Relaxed structures from a DFT study of these cases:
- bulk tetragonal (P4mm) PbTiO3; stress-free
- bulk CsCl-type RhAl; stress-free
- a shorted capacitor of tetragonal (P4mm) PbTiO3 (001) between Rh-ended RhAl(001) electrodes; 17 cation planes thick, ending in TiO2, CsCl-type RhAl strained to fit the film, abrupt single-domain model

They can include metastable forms, forms that only their symmetry keeps from distorting, and reference structures, such as a clean host or a free molecule. Many lattices were held, and may come from another functional. Learned potentials proposed many of the starting structures, and made any amorphous part.

A periodic stack of film and electrode (6 Al, 26 O, 8 Pb, 8 Rh and 9 Ti atoms), relaxed in r2SCAN+rVV10 with its third lattice vector free:
57
Lattice="3.8785 0 0 0 3.8785 0 0 0 46.4921" pbc="T T T"
O 1.939 0 1.664
O 0 1.939 1.664
Ti 1.939 1.939 1.943
O 1.939 1.939 3.743
Pb 0 0 4.092
O 1.939 0 5.759
O 0 1.939 5.759
Ti 1.939 1.939 6.033
O 1.939 1.939 7.834
Pb 0 0 8.186
O 1.939 0 9.851
O 0 1.939 9.851
Ti 1.939 1.939 10.124
O 1.939 1.939 11.926
Pb 0 0 12.28
O 1.939 0 13.948
O 0 1.939 13.948
Ti 1.939 1.939 14.223
O 1.939 1.939 16.025
Pb 0 0 16.378
O 1.939 0 18.045
O 0 1.939 18.045
Ti 1.939 1.939 18.319
O 1.939 1.939 20.121
Pb 0 0 20.475
O 1.939 0 22.143
O 0 1.939 22.143
Ti 1.939 1.939 22.416
O 1.939 1.939 24.222
Pb 0 0 24.569
O 1.939 0 26.236
O 0 1.939 26.236
Ti 1.939 1.939 26.501
O 1.939 1.939 28.324
Pb 0 0 28.626
O 1.939 0 30.254
O 0 1.939 30.254
Ti 1.939 1.939 30.501
Rh 1.939 0 32.409
Rh 0 1.939 32.409
Al 0 0 33.932
Al 1.939 1.939 33.982
Rh 1.939 0 35.599
Rh 0 1.939 35.599
Al 0 0 37.243
Al 1.939 1.939 37.247
Rh 1.939 0 38.895
Rh 0 1.939 38.895
Al 0 0 40.507
Al 1.939 1.939 40.495
Rh 1.939 0 42.032
Rh 0 1.939 42.032
O 1.939 0 44.092
O 0 1.939 44.092
Ti 1.939 1.939 44.365
O 1.939 1.939 46.159
Pb 0 0 46.479
